Relaxed structures from a DFT study of S on Ru's site at the top of the slip by 1/3[-12-10] on (10-10) in Ru (P63/mmc)

They can include metastable forms and reference structures, such as a clean host or a free molecule. Learned potentials proposed many of the starting structures, and made any amorphous part.

A guest at one site (Ru143S), relaxed in r2SCAN with the slip held:
144
Lattice="5.4086 -8.5252 0 5.4086 8.5252 0 0.2704 0 21.2724" pbc="T T T"
Ru 5.407 -5.328 0.713
Ru 2.706 -1.068 0.718
Ru 5.407 -1.064 0.718
Ru 8.115 -1.063 0.718
Ru 2.706 3.197 0.716
Ru 5.41 3.197 0.715
Ru 8.111 3.197 0.719
Ru 5.407 7.457 0.718
Ru 4.057 -3.199 1.504
Ru 6.76 -3.196 1.497
Ru 1.352 1.065 1.497
Ru 4.057 1.067 1.499
Ru 6.76 1.067 1.499
Ru 9.466 1.068 1.504
Ru 4.057 5.327 1.499
Ru 6.76 5.327 1.499
Ru 4.071 -5.328 3.072
Ru 6.759 -5.328 3.056
Ru 1.353 -1.066 3.05
Ru 4.057 -1.065 3.054
Ru 6.762 -1.065 3.05
Ru 9.466 -1.066 3.054
Ru 4.044 3.197 3.063
Ru 6.756 3.197 3.051
Ru 5.413 -7.463 3.834
Ru 2.704 -3.193 3.835
Ru 5.413 -3.194 3.834
Ru 8.11 -3.189 3.832
Ru 2.702 1.058 3.832
Ru 5.407 1.065 3.841
Ru 8.112 1.061 3.835
Ru 5.407 5.329 3.841
Ru 2.761 3.197 5.331
Ru 5.356 -5.328 5.372
Ru 2.701 -1.059 5.416
Ru 5.421 -1.082 5.402
Ru 8.109 -1.072 5.416
Ru 5.404 3.197 5.437
Ru 8.096 3.197 5.396
Ru 5.421 7.476 5.402
Ru 4.049 -3.205 6.196
Ru 4.062 1.051 6.199
Ru 6.756 1.056 6.2
Ru 9.458 1.074 6.196
Ru 4.062 5.343 6.199
Ru 6.756 5.338 6.2
Ru 6.767 -3.265 6.28
Ru 1.358 1.134 6.28
S 6.946 -5.328 7.631
Ru 3.983 -5.328 7.683
Ru 1.318 -1.069 7.683
Ru 4.09 -1.095 7.656
Ru 6.727 -1.062 7.683
Ru 9.499 -1.036 7.656
Ru 3.932 3.197 7.71
Ru 6.774 3.197 7.666
Ru 5.375 -7.435 8.591
Ru 2.687 -3.152 8.566
Ru 5.375 -3.221 8.591
Ru 8.172 -3.004 8.599
Ru 2.764 0.873 8.599
Ru 8.096 1.021 8.566
Ru 5.401 1.115 8.559
Ru 5.401 5.279 8.559
Ru 6.995 -5.328 10.057
Ru 4.332 -5.328 10.231
Ru 1.628 -1.082 10.243
Ru 4.322 -1.082 10.22
Ru 7.036 -1.049 10.243
Ru 9.731 -1.049 10.22
Ru 7.022 3.197 10.232
Ru 4.366 3.197 10.252
Ru 5.685 -7.45 11.117
Ru 2.973 -3.2 11.122
Ru 5.685 -3.207 11.117
Ru 8.383 -3.204 11.114
Ru 2.974 1.073 11.114
Ru 5.675 1.069 11.122
Ru 8.382 1.069 11.122
Ru 5.675 5.324 11.122
Ru 5.685 -5.328 12.597
Ru 2.974 -1.065 12.595
Ru 5.681 -1.07 12.585
Ru 8.382 -1.066 12.595
Ru 2.966 3.197 12.56
Ru 5.683 3.197 12.607
Ru 8.381 3.197 12.594
Ru 5.681 7.464 12.585
Ru 4.328 -3.196 13.388
Ru 7.033 -3.2 13.392
Ru 1.625 1.069 13.392
Ru 4.324 1.064 13.385
Ru 7.031 1.062 13.392
Ru 9.736 1.064 13.388
Ru 4.324 5.33 13.385
Ru 7.031 5.331 13.392
Ru 4.331 -5.328 14.956
Ru 7.031 -5.328 14.96
Ru 1.622 -1.066 14.96
Ru 4.327 -1.066 14.962
Ru 7.031 -1.065 14.96
Ru 9.736 -1.066 14.962
Ru 4.32 3.197 14.953
Ru 7.034 3.197 14.96
Ru 5.68 -7.46 15.744
Ru 2.976 -3.197 15.745
Ru 5.68 -3.196 15.744
Ru 8.382 -3.197 15.744
Ru 2.973 1.066 15.744
Ru 5.678 1.067 15.745
Ru 8.385 1.066 15.745
Ru 5.678 5.327 15.745
Ru 5.678 -5.328 17.298
Ru 2.975 -1.066 17.299
Ru 5.679 -1.065 17.3
Ru 8.383 -1.065 17.299
Ru 2.976 3.197 17.298
Ru 5.677 3.197 17.3
Ru 8.384 3.197 17.301
Ru 5.679 7.459 17.3
Ru 4.326 -3.197 18.081
Ru 7.031 -3.196 18.08
Ru 1.623 1.065 18.08
Ru 4.327 1.066 18.081
Ru 7.031 1.066 18.078
Ru 9.735 1.066 18.081
Ru 4.327 5.328 18.081
Ru 7.031 5.328 18.078
Ru 4.331 -5.328 19.648
Ru 7.03 -5.328 19.648
Ru 1.623 -1.066 19.646
Ru 4.327 -1.066 19.647
Ru 7.031 -1.065 19.646
Ru 9.735 -1.065 19.647
Ru 4.323 3.197 19.647
Ru 7.031 3.197 19.644
Ru 5.68 -7.461 20.422
Ru 2.976 -3.197 20.424
Ru 5.68 -3.196 20.422
Ru 8.382 -3.196 20.423
Ru 2.973 1.065 20.423
Ru 5.678 1.066 20.423
Ru 8.385 1.066 20.424
Ru 5.678 5.328 20.423

A guest at one site (Ru143S), relaxed in r2SCAN with the slip held:
144
Lattice="5.4086 -8.5252 0 5.4086 8.5252 0 0.2704 0 21.2724" pbc="T T T"
Ru 5.348 -5.328 0.684
Ru 5.409 -1.066 0.707
Ru 8.113 -1.085 0.708
Ru 2.705 -1.046 0.708
Ru 5.471 3.197 0.683
Ru 8.113 3.197 0.723
Ru 5.409 7.46 0.707
S 2.702 3.197 1.189
Ru 4.052 -3.189 1.492
Ru 6.763 -3.202 1.482
Ru 1.354 1.071 1.482
Ru 4.055 1.071 1.481
Ru 6.765 1.058 1.493
Ru 9.46 1.058 1.492
Ru 4.055 5.323 1.481
Ru 6.765 5.336 1.493
Ru 1.351 -1.063 3.045
Ru 4.058 -1.063 3.045
Ru 6.759 -1.068 3.045
Ru 9.467 -1.068 3.045
Ru 4.059 -5.328 3.051
Ru 6.738 -5.328 3.099
Ru 4.078 3.197 3.098
Ru 6.759 3.197 3.051
Ru 5.403 -7.463 3.843
Ru 2.704 -3.185 3.826
Ru 5.403 -3.193 3.843
Ru 8.113 -3.183 3.835
Ru 2.704 1.052 3.835
Ru 5.414 1.062 3.842
Ru 8.113 1.054 3.826
Ru 5.414 5.331 3.842
Ru 5.401 -5.328 5.418
Ru 2.704 -1.063 5.401
Ru 5.409 -1.066 5.41
Ru 8.113 -1.068 5.401
Ru 2.705 3.197 5.414
Ru 5.415 3.197 5.417
Ru 8.113 3.197 5.4
Ru 5.409 7.46 5.41
Ru 4.055 -3.194 6.202
Ru 6.759 -3.198 6.205
Ru 1.35 1.067 6.205
Ru 4.058 1.067 6.206
Ru 6.762 1.063 6.202
Ru 9.463 1.063 6.202
Ru 4.058 5.327 6.206
Ru 6.762 5.331 6.202
Ru 4.052 -5.328 7.674
Ru 6.759 -5.328 7.68
Ru 1.355 -1.065 7.673
Ru 4.054 -1.065 7.674
Ru 6.763 -1.066 7.673
Ru 9.463 -1.066 7.674
Ru 4.057 3.197 7.68
Ru 6.765 3.197 7.674
Ru 5.407 -7.463 8.563
Ru 2.704 -3.195 8.567
Ru 5.407 -3.193 8.563
Ru 8.112 -3.197 8.565
Ru 2.704 1.065 8.565
Ru 5.41 1.063 8.563
Ru 8.113 1.064 8.567
Ru 5.41 5.331 8.563
Ru 4.329 -5.328 10.23
Ru 7.031 -5.328 10.232
Ru 1.62 -1.066 10.232
Ru 4.328 -1.067 10.231
Ru 7.029 -1.065 10.232
Ru 9.737 -1.065 10.231
Ru 4.329 3.197 10.231
Ru 7.029 3.197 10.232
Ru 5.678 -7.458 11.118
Ru 2.975 -3.198 11.117
Ru 5.678 -3.199 11.118
Ru 8.384 -3.198 11.118
Ru 2.975 1.067 11.118
Ru 5.679 1.067 11.119
Ru 8.383 1.067 11.117
Ru 5.679 5.327 11.119
Ru 5.68 -5.328 12.595
Ru 2.975 -1.066 12.59
Ru 5.679 -1.066 12.592
Ru 8.383 -1.066 12.59
Ru 2.975 3.197 12.595
Ru 5.678 3.197 12.596
Ru 8.384 3.197 12.591
Ru 5.679 7.46 12.592
Ru 4.327 -3.197 13.387
Ru 7.032 -3.195 13.385
Ru 1.623 1.064 13.385
Ru 4.326 1.064 13.386
Ru 7.031 1.065 13.386
Ru 9.735 1.066 13.387
Ru 4.326 5.33 13.386
Ru 7.031 5.329 13.386
Ru 4.326 -5.328 14.959
Ru 7.032 -5.328 14.954
Ru 1.622 -1.067 14.957
Ru 4.328 -1.067 14.957
Ru 7.03 -1.064 14.957
Ru 9.736 -1.064 14.957
Ru 4.326 3.197 14.954
Ru 7.032 3.197 14.958
Ru 5.677 -7.455 15.742
Ru 2.975 -3.199 15.739
Ru 5.677 -3.201 15.742
Ru 8.383 -3.196 15.737
Ru 2.975 1.064 15.737
Ru 5.681 1.07 15.742
Ru 8.383 1.067 15.739
Ru 5.681 5.324 15.742
Ru 5.691 -5.328 17.32
Ru 2.975 -1.066 17.289
Ru 5.679 -1.066 17.291
Ru 8.383 -1.066 17.289
Ru 2.975 3.197 17.29
Ru 5.668 3.197 17.32
Ru 8.383 3.197 17.283
Ru 5.679 7.459 17.291
Ru 4.326 -3.196 18.074
Ru 7.032 -3.191 18.068
Ru 1.624 1.059 18.068
Ru 4.326 1.059 18.068
Ru 7.032 1.064 18.074
Ru 9.734 1.064 18.074
Ru 4.326 5.335 18.068
Ru 7.032 5.33 18.074
Ru 4.326 -5.328 19.636
Ru 7.018 -5.328 19.616
Ru 1.619 -1.07 19.64
Ru 4.331 -1.069 19.639
Ru 7.027 -1.062 19.64
Ru 9.739 -1.062 19.639
Ru 4.341 3.197 19.615
Ru 7.032 3.197 19.636
Ru 5.683 -7.464 20.412
Ru 2.975 -3.19 20.419
Ru 5.683 -3.192 20.412
Ru 8.384 -3.174 20.402
Ru 2.975 1.043 20.402
Ru 5.675 1.061 20.412
Ru 8.383 1.059 20.419
Ru 5.675 5.333 20.412

A guest at one site (Ru143S), relaxed in r2SCAN with the slip held:
144
Lattice="5.4086 -8.5252 0 5.4086 8.5252 0 0.2704 0 21.2724" pbc="T T T"
Ru 2.707 -1.061 0.718
Ru 5.407 -1.072 0.716
Ru 8.115 -1.07 0.718
Ru 5.409 3.197 0.721
Ru 8.112 3.197 0.722
Ru 5.407 7.466 0.716
Ru 5.394 -5.328 0.76
Ru 2.719 3.197 0.765
Ru 4.05 -3.193 1.505
Ru 6.76 -3.204 1.497
Ru 1.352 1.073 1.497
Ru 4.064 1.061 1.505
Ru 6.76 1.054 1.502
Ru 9.459 1.062 1.505
Ru 4.064 5.333 1.505
Ru 6.76 5.34 1.502
Ru 4.067 -5.328 3.033
Ru 4.047 3.197 3.032
Ru 6.76 -5.328 3.065
Ru 1.352 -1.059 3.054
Ru 4.057 -1.067 3.056
Ru 6.761 -1.072 3.054
Ru 9.465 -1.065 3.056
Ru 6.76 3.197 3.057
Ru 5.407 -7.463 3.84
Ru 2.705 -3.197 3.839
Ru 5.407 -3.193 3.84
Ru 8.114 -3.194 3.84
Ru 2.706 1.062 3.84
Ru 5.407 1.065 3.838
Ru 8.114 1.066 3.839
Ru 5.407 5.329 3.838
Ru 5.405 -5.328 5.414
Ru 2.705 -1.066 5.412
Ru 5.408 -1.065 5.412
Ru 8.114 -1.065 5.412
Ru 2.708 3.197 5.413
Ru 5.411 3.197 5.409
Ru 8.11 3.197 5.41
Ru 5.408 7.459 5.412
Ru 4.056 -3.197 6.205
Ru 6.761 -3.198 6.203
Ru 1.352 1.066 6.203
Ru 4.056 1.066 6.205
Ru 6.761 1.065 6.201
Ru 9.465 1.066 6.205
Ru 4.056 5.328 6.205
Ru 6.761 5.329 6.201
Ru 4.054 -5.328 7.679
Ru 6.761 -5.328 7.678
Ru 1.352 -1.064 7.679
Ru 4.057 -1.065 7.679
Ru 6.761 -1.068 7.679
Ru 9.466 -1.066 7.679
Ru 4.058 3.197 7.678
Ru 6.76 3.197 7.678
Ru 5.41 -7.459 8.567
Ru 2.704 -3.195 8.566
Ru 5.41 -3.198 8.567
Ru 8.112 -3.198 8.567
Ru 2.703 1.067 8.567
Ru 5.409 1.065 8.567
Ru 8.112 1.064 8.566
Ru 5.409 5.329 8.567
Ru 4.329 -5.328 10.234
Ru 7.031 -5.328 10.234
Ru 1.622 -1.068 10.231
Ru 4.326 -1.066 10.234
Ru 7.031 -1.063 10.231
Ru 9.735 -1.065 10.234
Ru 4.325 3.197 10.233
Ru 7.032 3.197 10.228
Ru 5.68 -7.46 11.121
Ru 2.974 -3.198 11.121
Ru 5.68 -3.196 11.121
Ru 8.382 -3.196 11.121
Ru 2.974 1.065 11.121
Ru 5.68 1.066 11.121
Ru 8.383 1.067 11.121
Ru 5.68 5.328 11.121
Ru 5.68 -5.328 12.595
Ru 2.975 -1.067 12.597
Ru 5.678 -1.065 12.597
Ru 8.384 -1.065 12.597
Ru 2.974 3.197 12.595
Ru 5.681 3.197 12.595
Ru 8.382 3.197 12.599
Ru 5.678 7.459 12.597
Ru 4.326 -3.198 13.388
Ru 7.031 -3.195 13.392
Ru 1.622 1.064 13.392
Ru 4.328 1.065 13.387
Ru 7.031 1.065 13.391
Ru 9.734 1.066 13.388
Ru 4.328 5.328 13.387
Ru 7.031 5.329 13.391
Ru 4.328 -5.328 14.962
Ru 7.031 -5.328 14.962
Ru 1.622 -1.07 14.963
Ru 4.326 -1.066 14.958
Ru 7.031 -1.062 14.963
Ru 9.734 -1.066 14.958
Ru 4.33 3.197 14.954
Ru 7.031 3.197 14.959
Ru 5.675 -7.464 15.744
Ru 2.976 -3.199 15.745
Ru 5.675 -3.193 15.744
Ru 8.388 -3.192 15.741
Ru 2.979 1.061 15.741
Ru 5.677 1.067 15.745
Ru 8.384 1.068 15.745
Ru 5.677 5.327 15.745
Ru 5.641 -5.328 17.279
Ru 2.979 -1.073 17.3
Ru 5.673 -1.059 17.3
Ru 8.387 -1.058 17.3
Ru 3.016 3.197 17.266
Ru 5.677 3.197 17.301
Ru 8.385 3.197 17.301
Ru 5.673 7.453 17.3
Ru 4.323 -3.187 18.093
Ru 7.032 -3.173 18.072
Ru 1.623 1.042 18.072
Ru 4.331 1.053 18.092
Ru 7.031 1.062 18.081
Ru 9.731 1.056 18.093
Ru 4.331 5.341 18.092
Ru 7.031 5.332 18.081
S 7.079 -5.328 19.24
Ru 4.322 -1.067 19.646
Ru 9.731 -1.064 19.646
Ru 7.028 3.197 19.648
Ru 4.289 -5.328 19.655
Ru 1.617 -1.05 19.65
Ru 7.026 -1.081 19.65
Ru 4.341 3.197 19.654
Ru 5.684 -7.464 20.438
Ru 2.966 -3.19 20.429
Ru 5.684 -3.192 20.438
Ru 8.379 -3.187 20.439
Ru 2.97 1.055 20.439
Ru 5.686 1.06 20.427
Ru 8.375 1.059 20.429
Ru 5.686 5.334 20.427

A guest at one site (Ru143S), relaxed in r2SCAN with the slip held:
144
Lattice="5.4086 -8.5252 0 5.4086 8.5252 0 0.2704 0 21.2724" pbc="T T T"
Ru 5.407 -5.328 0.715
Ru 2.704 -1.066 0.713
Ru 5.409 -1.065 0.714
Ru 8.114 -1.065 0.713
Ru 2.704 3.197 0.713
Ru 5.409 3.197 0.714
Ru 8.114 3.196 0.713
Ru 5.408 7.46 0.715
Ru 4.057 -3.198 1.496
Ru 6.76 -3.197 1.496
Ru 1.349 1.066 1.492
Ru 4.058 1.065 1.493
Ru 6.763 1.066 1.493
Ru 9.466 1.066 1.496
Ru 4.057 5.329 1.496
Ru 6.76 5.328 1.496
Ru 6.761 -5.328 3.049
Ru 1.352 -1.066 3.049
Ru 4.055 -1.069 3.049
Ru 6.76 -1.068 3.049
Ru 4.055 3.2 3.049
Ru 6.76 3.199 3.049
Ru 4.058 -5.328 3.052
Ru 9.466 -1.066 3.052
Ru 5.416 -7.459 3.848
Ru 2.703 -3.194 3.837
Ru 5.408 -3.198 3.832
Ru 8.111 -3.2 3.837
Ru 2.703 1.066 3.831
Ru 5.41 1.066 3.83
Ru 8.11 1.066 3.842
Ru 5.408 5.33 3.832
Ru 5.408 -5.325 5.405
Ru 2.699 -1.066 5.412
Ru 5.415 -1.071 5.398
Ru 8.111 -1.085 5.41
Ru 2.699 3.197 5.411
Ru 5.416 3.202 5.398
Ru 8.112 3.217 5.411
Ru 5.408 7.456 5.405
Ru 4.08 1.066 6.125
Ru 4.058 -3.196 6.21
Ru 6.758 -3.2 6.213
Ru 1.337 1.065 6.194
Ru 6.762 1.065 6.188
Ru 9.459 1.066 6.186
Ru 4.058 5.329 6.208
Ru 6.758 5.331 6.213
Ru 4.06 -5.329 7.678
Ru 6.771 -5.322 7.703
Ru 1.363 -1.073 7.702
Ru 4.046 -1.054 7.693
Ru 6.756 -1.063 7.675
Ru 9.467 -1.064 7.677
Ru 4.05 3.187 7.692
Ru 6.755 3.195 7.675
S 2.833 1.081 8.228
Ru 8.097 1.064 8.541
Ru 5.298 -7.464 8.596
Ru 2.692 -3.216 8.574
Ru 5.397 -3.188 8.579
Ru 8.101 -3.181 8.574
Ru 5.454 1.062 8.626
Ru 5.396 5.318 8.578
Ru 4.329 -5.338 10.238
Ru 7.003 -5.229 10.232
Ru 1.595 -1.163 10.23
Ru 4.35 -1.129 10.247
Ru 7.032 -1.073 10.235
Ru 9.738 -1.058 10.238
Ru 7.033 3.204 10.235
Ru 4.35 3.262 10.248
Ru 2.96 1.066 10.935
Ru 5.706 -7.459 11.107
Ru 2.978 -3.212 11.135
Ru 5.672 -3.205 11.138
Ru 8.387 -3.182 11.135
Ru 5.683 1.066 11.129
Ru 8.374 1.065 11.117
Ru 5.673 5.337 11.137
Ru 5.678 -5.334 12.609
Ru 2.972 -1.063 12.566
Ru 5.683 -1.064 12.604
Ru 8.382 -1.06 12.6
Ru 2.972 3.194 12.566
Ru 5.683 3.195 12.603
Ru 8.382 3.191 12.6
Ru 5.679 7.465 12.609
Ru 4.314 1.066 13.341
Ru 4.322 -3.192 13.398
Ru 7.036 -3.204 13.396
Ru 1.632 1.066 13.36
Ru 7.034 1.066 13.393
Ru 9.734 1.066 13.382
Ru 4.322 5.323 13.398
Ru 7.036 5.336 13.396
Ru 4.325 -5.329 14.962
Ru 7.034 -5.332 14.956
Ru 1.626 -1.062 14.956
Ru 4.323 -1.06 14.953
Ru 7.033 -1.065 14.965
Ru 9.734 -1.065 14.962
Ru 4.323 3.192 14.953
Ru 7.033 3.197 14.965
Ru 5.684 -7.459 15.733
Ru 2.975 -3.193 15.746
Ru 5.679 -3.196 15.744
Ru 8.383 -3.201 15.746
Ru 2.973 1.066 15.736
Ru 5.674 1.066 15.732
Ru 8.385 1.066 15.742
Ru 5.679 5.327 15.744
Ru 5.679 -5.328 17.295
Ru 2.975 -1.065 17.297
Ru 5.679 -1.065 17.294
Ru 8.384 -1.065 17.298
Ru 2.975 3.196 17.297
Ru 5.679 3.196 17.294
Ru 8.383 3.197 17.298
Ru 5.679 7.459 17.295
Ru 4.327 -3.196 18.079
Ru 7.03 -3.197 18.079
Ru 1.622 1.066 18.074
Ru 4.327 1.066 18.076
Ru 7.03 1.066 18.076
Ru 9.738 1.066 18.078
Ru 4.327 5.328 18.079
Ru 7.031 5.328 18.079
Ru 4.328 -5.328 19.644
Ru 7.031 -5.328 19.643
Ru 1.623 -1.066 19.643
Ru 4.326 -1.066 19.643
Ru 7.031 -1.065 19.644
Ru 9.737 -1.066 19.644
Ru 4.326 3.197 19.643
Ru 7.031 3.196 19.644
Ru 5.682 -7.46 20.42
Ru 2.975 -3.197 20.42
Ru 5.679 -3.196 20.421
Ru 8.383 -3.197 20.42
Ru 2.974 1.066 20.418
Ru 5.676 1.066 20.42
Ru 8.384 1.066 20.416
Ru 5.679 5.328 20.421

A guest at one site (Ru143S), relaxed in r2SCAN with the slip held:
144
Lattice="5.4086 -8.5252 0 5.4086 8.5252 0 0.2704 0 21.2724" pbc="T T T"
Ru 5.408 -5.328 0.72
Ru 2.706 -1.068 0.722
Ru 5.407 -1.063 0.722
Ru 8.115 -1.063 0.722
Ru 2.706 3.197 0.72
Ru 5.409 3.197 0.722
Ru 8.111 3.197 0.722
Ru 5.407 7.457 0.722
Ru 4.057 -3.199 1.507
Ru 6.762 -3.196 1.502
Ru 1.354 1.065 1.502
Ru 4.056 1.068 1.506
Ru 6.76 1.067 1.503
Ru 9.465 1.068 1.507
Ru 4.056 5.326 1.506
Ru 6.76 5.327 1.503
Ru 4.066 -5.328 3.069
Ru 6.761 -5.328 3.062
Ru 1.356 -1.066 3.055
Ru 4.057 -1.064 3.059
Ru 6.764 -1.066 3.055
Ru 9.465 -1.068 3.059
Ru 4.04 3.197 3.079
Ru 6.759 3.197 3.054
Ru 5.412 -7.465 3.83
Ru 2.705 -3.195 3.843
Ru 5.412 -3.192 3.83
Ru 8.109 -3.192 3.845
Ru 2.7 1.061 3.845
Ru 5.409 1.062 3.841
Ru 8.113 1.064 3.842
Ru 5.409 5.332 3.841
Ru 5.358 -5.328 5.352
Ru 2.699 -1.056 5.418
Ru 5.418 -1.08 5.407
Ru 8.108 -1.075 5.418
Ru 2.758 3.197 5.371
Ru 5.41 3.197 5.419
Ru 8.101 3.197 5.419
Ru 5.418 7.474 5.407
Ru 4.047 -3.194 6.195
Ru 4.062 1.064 6.207
Ru 6.755 1.056 6.202
Ru 9.456 1.063 6.195
Ru 4.062 5.33 6.207
Ru 6.755 5.338 6.202
Ru 6.769 -3.263 6.286
Ru 1.36 1.132 6.287
Ru 4.096 -5.329 7.684
S 6.553 -5.326 7.663
Ru 1.376 -1.07 7.681
Ru 4.111 -1.081 7.664
Ru 6.784 -1.062 7.681
Ru 9.519 -1.051 7.664
Ru 4.068 3.197 7.704
Ru 6.763 3.196 7.674
Ru 5.37 -7.497 8.61
Ru 2.687 -3.201 8.561
Ru 5.37 -3.161 8.61
Ru 8.173 -3.04 8.593
Ru 2.765 0.909 8.593
Ru 5.404 1.058 8.574
Ru 8.095 1.072 8.561
Ru 5.405 5.336 8.575
Ru 7.011 -5.329 10.041
Ru 1.621 -1.087 10.239
Ru 4.328 -1.066 10.233
Ru 9.737 -1.065 10.232
Ru 7.03 -1.045 10.239
Ru 4.349 3.196 10.242
Ru 7.036 3.198 10.235
Ru 4.32 -5.328 10.252
Ru 5.686 -7.454 11.127
Ru 2.976 -3.199 11.126
Ru 5.686 -3.202 11.127
Ru 8.377 -3.216 11.117
Ru 2.968 1.085 11.117
Ru 5.678 1.075 11.13
Ru 8.384 1.068 11.127
Ru 5.677 5.319 11.13
Ru 5.686 -5.328 12.596
Ru 2.972 -1.061 12.593
Ru 5.682 -1.067 12.593
Ru 8.381 -1.07 12.593
Ru 2.965 3.197 12.577
Ru 5.685 3.197 12.609
Ru 8.381 3.197 12.605
Ru 5.682 7.461 12.593
Ru 4.328 -3.194 13.392
Ru 7.032 -3.2 13.399
Ru 1.624 1.069 13.399
Ru 4.323 1.065 13.389
Ru 7.032 1.062 13.397
Ru 9.736 1.062 13.392
Ru 4.323 5.329 13.389
Ru 7.032 5.332 13.397
Ru 4.332 -5.328 14.959
Ru 7.031 -5.328 14.966
Ru 1.622 -1.066 14.966
Ru 4.327 -1.065 14.966
Ru 7.031 -1.065 14.966
Ru 9.736 -1.067 14.966
Ru 4.32 3.197 14.957
Ru 7.033 3.197 14.965
Ru 5.68 -7.46 15.749
Ru 2.976 -3.197 15.75
Ru 5.68 -3.196 15.749
Ru 8.382 -3.197 15.749
Ru 2.973 1.066 15.749
Ru 5.677 1.067 15.75
Ru 8.385 1.066 15.75
Ru 5.677 5.327 15.75
Ru 5.678 -5.328 17.304
Ru 2.974 -1.066 17.304
Ru 5.679 -1.065 17.304
Ru 8.383 -1.065 17.304
Ru 2.977 3.197 17.303
Ru 5.677 3.197 17.305
Ru 8.384 3.197 17.306
Ru 5.679 7.459 17.304
Ru 4.326 -3.197 18.086
Ru 7.031 -3.196 18.085
Ru 1.623 1.065 18.085
Ru 4.327 1.066 18.086
Ru 7.031 1.066 18.083
Ru 9.735 1.066 18.086
Ru 4.327 5.328 18.086
Ru 7.031 5.328 18.083
Ru 7.03 3.197 19.649
Ru 4.331 -5.328 19.653
Ru 7.031 -5.328 19.652
Ru 1.622 -1.066 19.651
Ru 4.327 -1.066 19.651
Ru 7.031 -1.065 19.651
Ru 9.736 -1.065 19.651
Ru 4.323 3.197 19.653
Ru 5.68 -7.46 20.427
Ru 2.976 -3.197 20.427
Ru 5.68 -3.196 20.427
Ru 8.382 -3.196 20.427
Ru 2.974 1.065 20.427
Ru 5.678 1.066 20.429
Ru 8.384 1.066 20.427
Ru 5.678 5.328 20.429

A guest at one site (Ru143S), relaxed in r2SCAN with the slip held:
144
Lattice="5.4086 -8.5252 0 5.4086 8.5252 0 0.2704 0 21.2724" pbc="T T T"
Ru 5.407 -5.325 0.71
Ru 2.705 -1.069 0.71
Ru 5.407 -1.064 0.709
Ru 8.114 -1.065 0.708
Ru 2.705 3.2 0.71
Ru 5.407 3.195 0.709
Ru 8.114 3.197 0.708
Ru 5.407 7.457 0.71
Ru 4.056 -3.196 1.489
Ru 6.761 -3.201 1.491
Ru 1.354 1.066 1.481
Ru 4.047 1.066 1.513
Ru 6.761 1.066 1.489
Ru 9.472 1.066 1.513
Ru 4.056 5.328 1.489
Ru 6.761 5.332 1.491
Ru 4.05 -5.325 3.04
Ru 6.762 -5.336 3.046
Ru 1.354 -1.057 3.046
Ru 4.06 -1.067 3.041
Ru 6.762 -1.073 3.042
Ru 9.459 -1.069 3.04
Ru 4.06 3.198 3.041
Ru 6.762 3.205 3.042
Ru 5.401 -7.459 3.794
Ru 2.707 -3.191 3.83
Ru 5.405 -3.201 3.824
Ru 8.115 -3.202 3.83
Ru 2.709 1.066 3.815
Ru 5.409 1.066 3.824
Ru 8.117 1.066 3.826
Ru 5.405 5.333 3.824
Ru 5.407 -5.298 5.386
Ru 2.706 -1.08 5.387
Ru 5.417 -1.077 5.39
Ru 8.104 -1.071 5.399
Ru 2.706 3.211 5.387
Ru 5.417 3.209 5.39
Ru 8.104 3.202 5.399
Ru 5.407 7.43 5.386
Ru 4.073 -3.193 6.19
Ru 6.782 -3.214 6.193
Ru 4.116 1.066 6.172
Ru 6.773 1.066 6.193
Ru 9.493 1.066 6.17
Ru 4.073 5.325 6.19
Ru 6.782 5.345 6.193
S 1.177 1.066 6.817
Ru 4.05 -5.314 7.665
Ru 6.76 -5.316 7.672
Ru 1.351 -1.078 7.672
Ru 4.063 -1.076 7.651
Ru 6.76 -1.077 7.668
Ru 9.459 -1.08 7.665
Ru 4.063 3.207 7.651
Ru 6.76 3.209 7.668
Ru 8.093 1.066 8.542
Ru 2.715 -3.204 8.568
Ru 5.417 -3.187 8.564
Ru 8.123 -3.189 8.568
Ru 2.795 1.066 8.629
Ru 5.426 1.066 8.553
Ru 5.417 5.318 8.564
Ru 5.282 -7.459 8.683
Ru 4.337 -5.327 10.243
Ru 7.03 -5.334 10.247
Ru 1.621 -1.06 10.247
Ru 7.033 -1.061 10.226
Ru 9.745 -1.067 10.243
Ru 4.316 -1.044 10.222
Ru 4.316 3.175 10.222
Ru 7.033 3.193 10.226
Ru 2.975 -3.192 11.121
Ru 5.677 -3.195 11.116
Ru 8.384 -3.202 11.121
Ru 2.965 1.066 11.146
Ru 5.679 1.066 11.123
Ru 8.386 1.066 11.117
Ru 5.677 5.326 11.116
Ru 5.689 -7.459 11.157
Ru 5.68 -5.322 12.605
Ru 2.974 -1.068 12.604
Ru 5.679 -1.066 12.59
Ru 8.382 -1.067 12.592
Ru 2.974 3.199 12.604
Ru 5.679 3.197 12.59
Ru 8.382 3.198 12.592
Ru 5.68 7.454 12.605
Ru 4.327 -3.196 13.389
Ru 7.031 -3.194 13.391
Ru 1.626 1.066 13.416
Ru 4.329 1.066 13.393
Ru 7.03 1.066 13.387
Ru 9.732 1.066 13.393
Ru 4.327 5.328 13.389
Ru 7.031 5.325 13.391
Ru 4.326 -5.329 14.964
Ru 7.031 -5.325 14.967
Ru 1.623 -1.068 14.967
Ru 4.328 -1.066 14.963
Ru 7.031 -1.066 14.963
Ru 9.735 -1.065 14.964
Ru 4.328 3.197 14.963
Ru 7.031 3.197 14.963
Ru 2.974 -3.198 15.745
Ru 5.679 -3.196 15.746
Ru 8.383 -3.196 15.745
Ru 2.973 1.066 15.749
Ru 5.681 1.066 15.747
Ru 8.381 1.066 15.747
Ru 5.679 5.327 15.746
Ru 5.68 -7.459 15.75
Ru 5.678 -5.328 17.3
Ru 2.975 -1.066 17.299
Ru 5.679 -1.065 17.299
Ru 8.383 -1.066 17.298
Ru 2.975 3.197 17.299
Ru 5.679 3.197 17.299
Ru 8.383 3.197 17.298
Ru 5.678 7.459 17.3
Ru 4.327 -3.197 18.079
Ru 7.031 -3.198 18.078
Ru 1.622 1.066 18.08
Ru 4.327 1.066 18.081
Ru 7.031 1.066 18.079
Ru 9.735 1.066 18.081
Ru 4.327 5.328 18.079
Ru 7.031 5.329 18.078
Ru 4.327 -5.329 19.644
Ru 7.031 -5.328 19.643
Ru 1.623 -1.065 19.643
Ru 4.326 -1.064 19.644
Ru 7.031 -1.066 19.644
Ru 9.736 -1.064 19.644
Ru 4.326 3.196 19.644
Ru 7.031 3.197 19.644
Ru 5.678 -7.459 20.417
Ru 2.976 -3.197 20.415
Ru 5.678 -3.196 20.416
Ru 8.384 -3.197 20.415
Ru 2.976 1.066 20.417
Ru 5.679 1.066 20.418
Ru 8.383 1.066 20.419
Ru 5.678 5.328 20.416
